Relaxed crystal structures

LiBS2 (I-42d), relaxed in PBE:
{"group": "I-42d", "cell": {"a": 5.372, "c": 8.269}, "sites": [["Li", "4a", 0, 0, 0], ["B", "4b", 0, 0, 0.5], ["S", "8d", 0.3224, 0.25, 0.125]]}

LiB6S3 (C2/m), relaxed in PBE:
{"group": "C2/m", "cell": {"a": 7.887, "b": 9.577, "c": 6.255, "beta": 103.68}, "sites": [["Li", "4f", 0.25, 0.25, 0.5], ["B", "4i", 0.0899, 0, 0.2802], ["B", "8j", 0.1918, 0.0951, 0.0878], ["B", "4i", 0.8655, 0, 0.1801], ["B", "8j", 0.0268, 0.1533, 0.8716], ["S", "4i", 0.2384, 0, 0.5738], ["S", "8j", 0.4104, 0.1745, 0.2356]]}

LiB6S3 (R-3), relaxed in PBE:
{"group": "R-3", "cell": {"a": 8.132, "c": 12.223}, "sites": [["Li", "6c", 0, 0, 0.3588], ["B", "18f", 0.1217, 0.1374, 0.1085], ["B", "18f", 0.2232, 1.0329, 0.0309], ["S", "18f", 0.2144, 0.2729, 0.2405]]}

MgB12S6 (R-3m), no spin, relaxed in PBE:
{"group": "R-3m", "cell": {"a": 9.521, "c": 9.042}, "sites": [["Mg", "3b", 0, 0, 0.5], ["B", "18h", 0.129, 0.0645, 0.1521], ["B", "18h", 0.206, 0.103, 0.9737], ["S", "18h", 0.2334, 0.1167, 0.3392]]}

LiB6S3 (C2/m), relaxed in PBE:
{"group": "C2/m", "cell": {"a": 8.177, "b": 9.463, "c": 6.219, "beta": 104.61}, "sites": [["Li", "2d", 0, 0.5, 0.5], ["Li", "2b", 0, 0.5, 0], ["B", "4i", 0.0906, 0, 0.2862], ["B", "8j", 0.1836, 0.0975, 0.0914], ["B", "4i", 0.8727, 0, 0.1812], ["B", "8j", 0.0242, 0.1553, 0.8691], ["S", "4i", 0.2301, 0, 0.5803], ["S", "8j", 0.4022, 0.1723, 0.229]]}

LiB5S2 (I422), relaxed in PBE:
{"group": "I422", "cell": {"a": 8.216, "c": 5.541}, "sites": [["Li", "4c", 0, 0.5, 0], ["B", "4e", 0, 0, 0.3478], ["B", "16k", 0.0747, 0.1394, 0.1464], ["S", "8j", 0.1533, 0.3467, 0.25]]}

LiTi2S4 (Fd-3m), relaxed in PBE:
{"group": "Fd-3m", "origin": 2, "cell": {"a": 10.166}, "sites": [["Li", "8a", 0.125, 0.125, 0.125], ["Ti", "16d", 0.5, 0.5, 0.5], ["S", "32e", 0.2581, 0.2581, 0.2581]]}

MgSc2S4 (Fd-3m), no spin, relaxed in PBE:
{"group": "Fd-3m", "origin": 2, "cell": {"a": 10.699}, "sites": [["Mg", "8a", 0.125, 0.125, 0.125], ["Sc", "16d", 0.5, 0.5, 0.5], ["S", "32e", 0.258, 0.258, 0.258]]}
